Relaxed point defects in Ti2GeSi3 (C2221)

Each is one defect in a periodic cell, named by the atoms that it adds and removes. Nearby atoms may have rearranged, and its site needn't be the most stable one. Unless it was free, the lattice is the bulk crystal's, which may come from another functional.

Rh in place of one Ti atom (Ge8RhSi24Ti15), relaxed in r2SCAN:
48
Lattice="4.8428 8.3346 0 4.8428 -8.3346 0 -4.8428 0 -8.5804" pbc="T T T"
Ti -3.622 -0.013 -8.564
Si 3.667 1.37 -8.564
Ti -1.249 4.186 -8.567
Si 1.261 5.555 -8.551
Si 1.227 -2.835 -8.53
Si -1.187 1.328 -8.55
Ge 2.463 -0.667 -6.475
Si 2.381 4.846 -6.465
Ti 2.422 -6.242 -6.429
Ge 0 -4.928 -6.435
Si 2.462 -3.489 -6.406
Rh 0 -2.084 -6.435
Ti 4.843 -2.079 -6.435
Ge -2.463 -0.667 -6.396
Si 4.843 0.732 -6.435
Si 0 0.798 -6.435
Ti 2.42 2.093 -6.441
Ge 0 3.449 -6.435
Si 3.606 -5.54 -4.254
Ti 1.218 -4.192 -4.279
Si 3.582 -2.779 -4.32
Si 6.032 -1.389 -4.261
Si 1.176 -1.316 -4.288
Ti -1.188 0.02 -4.279
Ti 3.622 -0.013 -4.306
Si 1.187 1.328 -4.321
Si 6.019 1.37 -4.307
Si 3.606 2.834 -4.267
Ti 1.249 4.186 -4.303
Si 3.616 5.5 -4.341
Si 2.421 -4.887 -2.145
Ge 4.848 -3.445 -2.146
Ti 2.421 -2.104 -2.145
Si 0.011 -0.743 -2.147
Si 4.832 -0.743 -2.143
Ge 2.421 0.715 -2.145
Ge 7.264 0.698 -2.145
Ti 0.004 2.076 -2.147
Ti 4.839 2.076 -2.144
Si 2.421 3.436 -2.145
Ge 4.838 4.89 -2.144
Ti 2.421 6.252 -2.145
Si 6.08 -5.5 -0.024
Ti 3.625 -4.192 -0.011
Si 8.497 -1.389 -0.03
Si 3.666 -1.316 -0.002
Ti 6.031 0.02 -0.011
Si 6.08 2.795 -0.036

Rh in place of one Ge atom (Ge7RhSi24Ti16), relaxed in r2SCAN:
48
Lattice="4.8428 8.3346 0 4.8428 -8.3346 0 -4.8428 0 -8.5804" pbc="T T T"
Si 1.237 -2.792 -8.567
Ti -3.646 -0.016 -8.574
Si 3.694 1.401 -8.56
Ti -1.228 4.169 -8.575
Si -1.194 1.38 -8.546
Si 1.267 5.529 -8.522
Si 2.31 -3.515 -6.471
Ti 2.414 -6.234 -6.433
Rh 0 -4.942 -6.435
Ti 0 -2.085 -6.435
Ti 4.843 -2.081 -6.435
Ge -2.438 -0.705 -6.425
Ge 2.438 -0.705 -6.445
Si 0 0.708 -6.435
Si 4.843 0.841 -6.435
Ti 2.429 2.101 -6.437
Ge 0 3.472 -6.435
Si 2.533 4.819 -6.4
Si 3.599 -5.524 -4.269
Si 3.576 -2.805 -4.349
Si 1.181 -1.368 -4.268
Si 6.015 -1.384 -4.264
Ti -1.195 0.012 -4.291
Ti 3.646 -0.016 -4.297
Si 1.194 1.38 -4.324
Si 5.992 1.401 -4.311
Si 3.668 2.825 -4.282
Ti 1.228 4.169 -4.296
Si 3.606 5.543 -4.304
Ti 1.22 -4.158 -4.249
Ge 4.848 -3.454 -2.174
Ti 0 2.071 -2.17
Si 2.421 -4.926 -2.145
Ti 2.421 -2.106 -2.145
Si -0.005 -0.718 -2.144
Si 4.848 -0.718 -2.147
Ge 2.421 0.706 -2.145
Ge 7.264 0.704 -2.145
Ti 4.842 2.071 -2.12
Si 2.421 3.414 -2.145
Ge 4.838 4.881 -2.116
Ti 2.421 6.25 -2.145
Si 6.017 -5.509 -0.008
Ti 3.623 -4.158 -0.042
Si 3.662 -1.368 -0.023
Si 8.513 -1.384 -0.026
Ti 6.038 0.012 0.001
Si 6.087 2.81 -0.022

Rh in place of one Si atom (Ge8RhSi23Ti16), relaxed in r2SCAN:
48
Lattice="4.8428 8.3346 0 4.8428 -8.3346 0 -4.8428 0 -8.5804" pbc="T T T"
Ti -1.223 -4.15 -8.579
Si 1.234 -2.794 -8.552
Ti 1.197 -0.007 -8.575
Si 3.709 1.364 -8.57
Ti -1.224 4.155 -8.579
Si -1.185 1.356 -8.545
Si 1.242 5.534 -8.55
Ge 2.498 -0.667 -6.457
Ti 2.414 -6.249 -6.436
Ge 0 -4.936 -6.435
Si 2.411 -3.442 -6.439
Ti 0 -2.067 -6.435
Ti 4.843 -2.078 -6.435
Ge -2.498 -0.667 -6.414
Si 0 0.714 -6.435
Rh 4.843 0.781 -6.435
Ti 2.429 2.085 -6.434
Ge 0 3.47 -6.435
Si 2.432 4.893 -6.432
Si 3.589 -5.548 -4.271
Ti 1.223 -4.15 -4.292
Si 3.601 -2.8 -4.321
Si 1.192 -1.365 -4.279
Si 6.025 -1.372 -4.252
Ti -1.197 -0.007 -4.296
Si 1.185 1.356 -4.325
Si 5.976 1.364 -4.3
Si 3.627 2.783 -4.252
Ti 1.224 4.155 -4.292
Si 3.609 5.541 -4.319
Ti 3.64 -0.013 -4.235
Si -0.01 -0.729 -2.17
Ti 0.002 2.079 -2.175
Si 2.421 -4.89 -2.145
Ge 4.849 -3.465 -2.145
Ti 2.421 -2.081 -2.145
Si 4.853 -0.729 -2.12
Ge 2.421 0.739 -2.145
Ge 7.264 0.72 -2.145
Ti 4.841 2.079 -2.115
Si 2.421 3.45 -2.145
Ge 4.837 4.87 -2.145
Ti 2.421 6.236 -2.145
Ti 1.202 -0.013 -0.055
Si 6.058 -5.552 -0.038
Si 3.651 -1.365 -0.011
Si 8.503 -1.372 -0.038
Si 6.096 2.787 -0.02
